Relaxed structures: amorphous Al70Si22Ti8 oxide

A learned potential made each cell by melting and quenching, and DFT then relaxed it at 0 K.

A cell of the glass, with its volume free (Al26O61Si8Ti3), relaxed in r2SCAN+rVV10:
98
Lattice="10.4075 0 0 0 10.4075 0 0 0 10.4075" pbc="T T T"
O 4.436 5.338 0.041
O 7.066 9.595 0.115
Si 3.179 4.37 0.197
Al 7.884 7.952 0.172
O 4.342 8.383 0.323
O 6.525 7.072 0.789
O 9.881 4.507 0.945
O 9.393 7.48 0.887
Ti 8.155 3.597 1.228
Al 2.789 8.075 1.19
Al 9.362 0.135 1.275
O 2.538 0.953 1.339
Al 5.645 9.181 1.327
O 8.456 1.682 1.354
O 2.917 3.971 1.737
Al 9.462 5.969 1.864
O 7.81 5.305 2.114
O 6.461 2.802 2.312
O 2.882 6.663 2.274
O 8.135 9.843 2.427
O 5.568 0.133 2.482
Al 7.121 1.067 2.519
O 0.073 0.067 2.594
Al 6.393 6.458 2.601
Al 1.806 0.275 2.687
O 5.507 8.082 2.715
O 2.448 9.023 2.658
Al 3.372 5.083 2.983
O 5.215 5.113 2.967
O 10.293 6.253 3.351
Si 5.713 3.629 3.523
Al 2.547 7.561 3.838
Al 9.223 10.148 3.877
Al 5.097 9.369 3.95
O 1.989 1.271 4.097
O 8.053 1.275 4.136
O 4.295 3.058 4.061
O 7.103 6.672 4.18
O 2.808 5.729 4.557
O 9.066 8.291 4.589
O 6.874 3.648 4.654
Si 10.224 7.032 4.737
O 3.904 8.212 4.726
Al 3.507 1.707 4.846
O 6.627 9.308 4.938
O 1.143 7.933 4.95
Si 7.474 7.941 5.013
O 4.436 0.247 5.057
O 10.335 0.025 5.196
Si 7.456 2.274 5.333
O 0.139 3.143 5.251
Al 0.809 1.601 5.52
O 9.905 6.049 6.049
O 6.275 1.564 6.083
Si 3.08 5.522 6.227
O 2.487 1.831 6.385
O 4.634 5.101 6.394
Al 3.548 8.353 6.433
O 8.422 2.693 6.535
Al 0.274 4.341 6.459
Al 5.557 0.096 6.566
O 7.629 7.583 6.576
Al 0.555 9.516 6.587
O 1.959 4.529 6.769
O 2.379 9.648 6.837
O 2.853 6.92 6.991
O 5.063 8.84 7.074
O 0.395 0.773 7.37
Si 2.721 0.706 7.564
Al 5.886 5.205 7.573
O 7.711 5.249 7.558
Al 8.945 6.696 7.616
O 10.264 8.318 7.646
O 4.358 0.981 7.757
Al 6.57 8.227 7.854
O 6.872 10.03 7.957
Ti 8.072 3.485 8.115
O 9.939 3.899 8.093
O 5.969 3.537 8.17
O 5.674 6.763 8.49
Al 4.947 2.304 8.865
O 8.06 7.762 8.897
Al 10.236 1.055 9.009
O 8.445 1.401 8.981
O 10.095 6.185 9.025
O 2.206 0.613 9.067
Si 7.156 0.447 9.328
Ti 0.086 7.926 9.529
Al 0.259 4.376 9.697
O 3.55 2.905 9.823
O 5.964 1.345 9.88
O 0.566 2.418 9.949
O 1.883 4.906 9.876
O 7.748 3.826 10.008
Al 5.104 6.849 10.127
O 9.949 9.992 10.106
Al 2.196 1.781 10.346
O 1.64 7.964 10.298

A cell of the glass, with its volume free (Al26O61Si8Ti3), relaxed in r2SCAN+rVV10:
98
Lattice="10.3264 0 0 0 10.3264 0 0 0 10.3264" pbc="T T T"
O 7.5 1.06 0.135
O 0.348 2.321 0.218
O 0.311 7.5 0.186
O 3.911 9.319 0.542
O 6.756 5.444 0.595
O 6.379 9.065 0.731
Al 8.072 9.633 0.68
Al 6.477 7.254 0.824
O 9.837 10.115 0.939
Al 2.395 4.664 1.073
Al 3.283 7.667 1.091
Si 4.549 2.478 1.174
O 3.376 1.432 1.333
O 4.082 4.041 1.284
O 9.384 5.285 1.347
Si 9.689 6.874 1.281
O 8.214 7.625 1.364
Al 7.316 1.667 1.819
Al 10.208 3.023 1.777
O 4.986 7.09 1.774
O 8.359 3.113 1.931
O 2.77 6.148 1.919
Al 7.773 4.808 1.976
O 5.752 2.212 2.174
O 2.378 8.747 2.2
Al 3.453 10.228 2.242
O 1.344 3.906 2.32
O 7.934 0.175 2.478
Al 9.649 0.249 2.627
O 0.043 7.105 2.841
Al 4.34 5.755 2.876
O 6.088 4.922 3.029
O 0.05 1.774 3.1
O 4.83 9.819 3.275
Al 1.228 8.343 3.381
O 8.258 5.448 3.81
O 0.26 9.728 3.779
O 2.664 0.485 3.869
Al 1.834 4.011 3.992
O 3.431 4.685 4.154
Al 5.294 8.412 4.171
Al 9.696 6.312 4.314
Si 6.906 4.733 4.44
O 4.366 6.888 4.379
O 6.979 8.123 4.449
Al 1.089 1.006 4.499
O 0.436 4.935 4.786
O 7.247 3.22 4.877
Al 4.048 0.38 5.008
O 1.7 7.825 5.001
O 1.736 2.64 5.071
O 5.333 1.564 5.185
O 9.467 7.791 5.3
Si 7.98 8.543 5.601
O 4.473 9.092 5.65
O 6.003 5.149 5.699
Al 4.242 5.306 5.674
O 8.277 10.12 5.799
O 9.626 2.663 6.046
Al 3.216 7.939 5.961
Ti 5.921 2.831 6.147
O 0.635 0.164 6.194
Si 10.305 4.128 6.217
Al 0.586 8.649 6.232
O 3.191 0.991 6.52
O 4.138 3.652 6.552
O 9.059 5.145 6.637
Al 2.578 2.727 6.725
Ti 8.82 1.222 6.85
O 3.699 6.518 6.893
O 1.302 4.168 7.142
O 7.618 7.917 7.052
O 2.196 8.736 7.263
O 7.009 1.846 7.464
Al 1.951 0.29 7.601
O 10.217 8.019 7.822
O 1.738 2.023 8.2
Si 8.502 4.911 8.194
O 6.945 4.382 8.285
Si 8.626 7.858 8.328
O 9.428 0.914 8.427
Al 3.975 6.728 8.623
O 5.388 0.003 8.838
O 9.481 3.818 8.774
O 8.498 6.355 8.932
Al 0.864 3.394 9.027
Al 6.455 1.334 9.088
O 4.382 5.13 9.096
Al 1.224 8.196 9.143
O 1.345 9.974 9.215
O 5.355 7.636 9.363
O 8.294 8.983 9.364
Ti 5.786 4.408 9.701
O 2.73 7.377 9.653
Al 0.118 0.709 9.89
O 5.346 2.557 9.938
O 1.749 4.581 9.866
Si 5.21 9.204 9.931

A cell of the glass, with its volume free (Al26O61Si8Ti3), relaxed in r2SCAN+rVV10:
98
Lattice="10.271 0 0 0 10.271 0 0 0 10.271" pbc="T T T"
O 4.923 4 0.14
O 9.886 8.217 0.081
Al 6.232 6.669 0.4
Al 9.248 3.125 0.5
Si 3.605 7.832 0.558
O 3.822 9.47 0.788
O 7.104 5.229 0.853
O 7.055 2.675 1.134
Al 7.544 0.978 1.16
Si 6.137 3.998 1.225
Al 1.487 5 1.274
O 1.646 1.608 1.372
O 8.287 9.205 1.447
O 10.106 4.32 1.523
O 9.202 1.577 1.605
O 4.019 1.836 1.62
O 6.051 0.102 1.789
Si 4.393 0.275 1.87
Al 9.82 7.987 1.889
O 3.541 7.055 1.969
O 6.201 7.33 2.05
O 0.952 6.511 2.228
O 2.588 4.039 2.316
Al 0.342 0.903 2.439
Al 6.851 8.863 2.389
Si 2.708 2.37 2.587
O 8.733 6.803 2.602
O 5.574 4.615 2.675
O 0.402 9.378 2.651
Al 9.644 5.328 3.023
Al 7.055 6.064 3.162
Al 2.395 7.032 3.247
O 3.805 0.024 3.311
O 1.452 1.755 3.636
Al 4.106 4.579 3.633
O 8.083 4.572 3.563
O 3.787 2.815 3.909
O 7.326 9.405 3.934
O 3.088 5.841 4.323
O 2.25 8.388 4.285
O 7.437 1.808 4.418
O 0.286 5.214 4.498
Al 0.61 9.137 4.497
O 9.662 0.421 4.558
O 6.638 6.87 4.628
Si 8.009 0.365 4.798
Al 8.103 3.366 4.857
Al 3.365 9.769 4.896
O 9.852 2.995 5.143
O 9.895 7.955 5.215
Al 0.692 1.6 5.349
Al 6.508 8.406 5.411
O 4.77 4.558 5.481
O 4.861 9.105 5.507
O 1.631 10.255 5.584
Ti 3.767 2.872 5.773
Si 0.57 4.314 5.818
O 1.969 3.372 5.88
O 3.821 1.137 5.959
O 7.511 9.935 6.157
Ti 3.174 5.935 6.306
O 7.435 4.033 6.351
O 1.293 5.775 6.592
Al 0.074 7.163 6.659
O 3.553 7.449 6.918
Al 5.786 4.464 7.037
O 6.235 7.894 7.138
O 0.645 1.471 7.215
O 10.035 3.949 7.308
Al 4.717 8.829 7.318
O 4.997 2.815 7.395
Al 1.537 10.107 7.445
O 8.998 6.383 7.519
O 8.458 1.618 7.609
O 0.889 8.401 7.621
Al 4.329 1.142 7.83
Al 8.343 4.71 7.802
O 3.974 5.018 7.781
O 3.296 9.892 7.773
Al 7.509 0.18 7.899
O 5.703 0.069 8.061
Si 9.741 2.451 8.099
Al 7.51 7.226 8.068
O 6.73 5.502 8.204
O 8.484 8.928 8.275
O 3.145 2.057 9
O 8.605 3.611 9.182
Ti 3.598 3.937 9.214
O 1.253 10.197 9.303
Al 1.033 8.475 9.361
O 0.243 2.364 9.587
O 7.776 0.264 9.827
O 7.412 7.615 9.848
Al 1.727 1.465 9.898
O 4.783 7.223 9.917
O 2.146 4.595 9.977
Si 8.387 8.956 9.959
O 2.215 7.544 10.099

A cell of the glass, with its volume free (Al26O63Si9Ti3), relaxed in r2SCAN+rVV10:
101
Lattice="10.5951 0 0 0 10.5951 0 0 0 10.5951" pbc="T T T"
O 3.662 0.714 0.207
O 10.012 10.311 0.309
Al 5.329 5.446 0.443
Al 10.08 1.507 0.499
Al 10.063 6.666 0.553
O 5.604 7.222 0.784
Al 1.973 7.866 0.848
Al 7.516 3.358 0.852
O 8.613 7.663 0.94
O 5.933 2.753 1.353
O 2.246 6.207 1.379
Al 9.448 9.216 1.605
O 4.506 4.826 1.814
O 9.976 5.457 1.828
Al 7.021 7.702 1.779
O 0.387 8.175 1.82
Al 3.453 0.178 1.934
O 1.679 0.301 1.985
O 7.755 9.668 1.986
O 3.246 8.791 2.061
O 9.96 1.664 2.301
Si 3.026 5.297 2.389
O 5.197 0.071 2.529
O 8.176 3.655 2.522
O 7.023 5.99 2.594
O 3.608 1.794 2.869
Ti 5.457 2.158 2.894
Si 0.563 0.728 3.036
Ti 8.785 5.526 3.141
Si 6.635 10.091 3.141
O 7.155 1.195 3.218
O 6.306 8.354 3.249
O 2.29 4.212 3.273
O 10.207 10.004 3.308
Al 8.593 2.199 3.398
O 3.859 6.403 3.397
Al 5.5 5.484 3.518
Si 3.332 7.976 3.503
Al 0.278 8.363 3.686
O 9.486 7.286 3.802
Al 2.541 2.653 4.014
O 5.181 3.777 4.035
O 1.872 7.9 4.101
O 1.101 1.682 4.186
O 4.275 8.534 4.672
O 6.655 9.964 4.837
O 8.758 5.361 5.035
O 5.912 6.307 5.034
O 8.612 2.413 5.12
Al 6.243 8.105 5.1
O 3.324 2.537 5.597
Al 9.465 7.126 5.639
O 10.574 8.596 5.625
O 5.98 1.936 5.767
Al 4.858 3.496 5.877
Al 7.29 5.755 6.049
Al 5.804 0.235 6.093
Si 7.423 2.717 6.142
O 6.627 4.124 6.083
O 7.787 7.572 6.061
O 4.079 0.038 6.198
O 1.553 0.039 6.344
Al 3.867 8.902 6.331
Si 1.025 9.2 6.71
Al 2.83 1.227 6.785
O 5.519 8.535 6.812
O 10.29 6.454 7.099
O 2.402 8.258 7.063
O 4.294 4.378 7.288
O 6.766 0.065 7.511
O 7.767 2.443 7.691
O 7.986 5.408 7.719
O 1.795 2.141 7.911
O 10.194 3.898 8.105
Si 9.639 5.367 8.07
O 0.463 9.005 8.244
Al 6.69 8.968 8.198
O 2.257 5.808 8.356
O 3.873 1.121 8.458
Al 0.205 2.367 8.511
O 9.752 0.939 8.557
Si 3.526 4.859 8.624
Al 1.801 7.449 8.736
Ti 7.745 1.048 8.826
O 6.54 7.376 8.991
O 8.171 9.58 9.054
Al 9.87 9.868 9.181
Al 7.521 5.99 9.325
O 5.222 9.455 9.371
O 4.551 5.871 9.522
Si 4.793 0.432 9.619
Al 2.637 2.075 9.556
O 9.297 5.902 9.638
O 3.33 3.658 9.707
O 6.206 1.181 9.846
Al 4.833 7.726 9.829
O 3.057 8.086 9.94
O 0.888 2.124 10.226
O 0.721 7.391 10.159
O 6.924 4.82 10.544
O 8.563 2.255 10.565

A cell of the glass, with its volume free (Al26O61Si8Ti3), relaxed in r2SCAN+rVV10:
98
Lattice="10.3684 0 0 0 10.3684 0 0 0 10.3684" pbc="T T T"
O 9.748 8.509 0.063
Al 2.926 5.957 0.172
O 8.3 6.503 0.156
Al 8.203 4.791 0.303
O 6.171 1.23 0.373
O 6.482 8.452 0.501
Al 1.351 1.55 0.602
Al 5.984 2.888 0.57
Ti 10.203 6.823 0.859
Si 10.088 9.85 0.879
O 9.753 4.836 1.133
Al 4.995 7.887 1.261
O 7.154 3.958 1.438
O 1.241 10.184 1.362
O 4.629 3.378 1.625
O 3.929 9.18 1.559
O 3.159 5.613 1.832
O 2.344 1.798 2.186
O 9.998 2.254 2.177
O 9.068 10.044 2.155
Al 2.912 10.349 2.221
Si 10.164 3.861 2.356
O 0.309 7.641 2.365
Al 4.584 5.025 2.594
O 5.283 6.762 2.577
Si 3.705 2.515 2.673
O 1.204 4.382 2.835
O 7.215 1.879 2.949
O 4.496 1.127 3.017
Al 8.858 1.201 3.02
Al 7.318 3.63 3.334
O 7.985 7.004 3.406
O 9.072 4.235 3.532
O 6.705 9.503 3.483
Al 6.071 0.727 3.75
O 6 4.726 3.663
O 3.535 3.708 3.764
Al 1.057 8.317 3.785
Ti 8.273 8.672 3.831
O 2.284 9.737 3.805
Al 6.401 6.455 3.886
Ti 2.113 5.003 4.263
O 1.676 6.878 4.569
O 10.115 9.092 4.596
O 8.813 0.944 4.777
O 7.617 3.388 5.156
Si 2.518 0.077 5.316
O 3.602 5.723 5.301
O 6.332 1.263 5.421
O 0.945 4.167 5.43
Al 9.213 4.27 5.386
O 3.878 0.855 5.526
O 6.193 6.632 5.596
O 1.295 1.073 5.697
O 8.024 8.604 5.737
Al 9.273 9.932 5.965
Si 7.866 1.958 6.054
Al 2.705 7.101 6.116
O 2.436 9.002 6.145
O 9.013 5.822 6.151
Al 0.872 2.622 6.377
Al 5.011 1.902 6.473
O 9.482 2.833 6.476
Al 4.994 5.511 6.464
O 4.408 3.667 6.792
Al 7.549 7.108 6.786
O 8.376 0.722 7.098
O 6.708 2.493 7.349
O 1.257 7.115 7.257
O 4.033 6.941 7.353
O 6.419 5.183 7.541
Al 10.087 6.253 7.514
O 10.262 9.697 7.482
Al 1.373 8.842 7.612
O 1.823 2.913 7.866
O 4.131 1.471 8.039
O 8.883 7.348 8.098
O 6.523 7.684 8.23
Si 6.642 3.804 8.31
Al 3.731 3.244 8.401
O 0.137 4.874 8.473
Al 9.161 0.204 8.592
Al 4.858 7.799 8.657
O 2.386 9.613 8.724
Si 3.55 0.29 9.052
Si 1.266 3.944 9.061
O 4.851 9.627 9.121
O 7.903 3.806 9.293
O 2.818 4.575 9.323
O 7.836 9.755 9.301
O 5.339 3.539 9.352
Al 7.844 7.913 9.509
O 10.085 0.697 10.079
Al 6.329 10.045 10.132
O 2.975 1.243 10.215
O 4.297 7.014 10.155
O 1.313 6.584 10.314
O 0.926 3.114 10.366

A cell of the glass, with its volume free (Al26O61Si8Ti3), relaxed in r2SCAN+rVV10:
98
Lattice="10.2748 0 0 0 10.2748 0 0 0 10.2748" pbc="T T T"
O 1.779 7.245 0.073
O 8.374 5.29 0.315
O 5.132 0.703 0.888
O 7.607 2.189 0.87
O 8.606 9.948 0.941
O 1.238 1.627 0.983
Si 0.419 3.042 1.057
O 1.749 9.649 1.084
O 6.004 6.265 1.182
Si 2.281 8.129 1.331
O 3.902 8.232 1.259
Al 5.703 4.527 1.413
O 8.127 7.504 1.462
O 1.368 4.21 1.55
O 9.48 2.893 2.081
Al 8.153 5.837 2.196
Al 5.232 7.559 2.186
Al 7.881 9.057 2.269
Al 1.762 0.52 2.449
O 7.183 4.197 2.362
O 6.101 9.08 2.424
Si 7.874 2.677 2.515
O 4.412 4.234 2.542
Al 5.219 0.445 2.671
O 1.67 7.714 2.697
O 6.653 1.553 2.902
O 3.422 0.565 3.1
Al 0.897 4.725 3.14
O 9.661 5.599 3.096
O 0.7 0.253 3.732
O 2.274 5.618 3.791
O 7.477 6.58 3.772
O 4.894 6.792 3.754
O 8.295 9.801 3.86
Ti 4.032 5.143 3.975
O 8.283 2.544 4.206
O 0.86 3.288 4.251
Al 1.778 7.378 4.414
Al 7.213 0.895 4.492
O 5.41 0.353 4.575
Al 9.898 9.567 4.642
Al 9.027 6.508 4.725
O 10.263 7.832 4.654
Al 3.633 0.038 4.902
O 3.022 8.632 4.886
Al 9.557 3.384 5.223
Al 6.27 6.699 5.164
O 5.687 4.971 5.348
O 3.603 3.787 5.354
Al 2.048 2.913 5.498
O 9.789 5.143 5.585
O 2.562 1.276 5.806
O 2.08 6.606 6.088
O 7.81 6.979 6.107
O 7.318 0.626 6.251
Si 4.937 3.927 6.342
O 5.117 7.42 6.439
O 9.763 9.903 6.424
O 9.442 2.449 6.636
O 5.477 2.485 6.629
Al 3.26 7.919 6.572
Al 5.668 0.77 6.827
O 1.374 3.805 6.822
O 4.225 10.064 6.76
Al 0.734 5.62 6.965
Al 8.816 0.969 7.116
O 2.009 9.097 7.226
O 10.156 7.231 7.394
Al 2.654 0.454 7.457
Al 0.367 8.845 7.534
Al 8.447 6.764 7.74
O 4.69 4.661 7.794
O 9.29 5.19 8.102
Al 5.357 7.097 8.171
O 3.551 7.223 8.338
O 1.34 1.418 8.355
Al 1.441 3.248 8.475
O 1.608 5.311 8.611
O 6.855 6.26 8.584
O 5.754 0.72 8.653
O 8.348 0.64 8.822
O 7.706 3.295 8.768
O 3.076 3.016 9.117
O 8.343 8.157 9.125
O 0.19 9.546 9.226
O 3.138 10.258 9.237
Si 4.231 4.076 9.273
Si 8.822 4.334 9.349
Si 2.61 6.316 9.347
Ti 6.836 2.007 9.644
O 5.757 8.261 9.552
O 10.222 3.388 9.747
Si 8.879 9.607 9.688
Ti 4.81 9.867 9.847
Al 1.504 0.405 9.873
O 3.762 5.408 10.095
O 5.482 3.541 10.195
Al 7.224 7.056 10.198
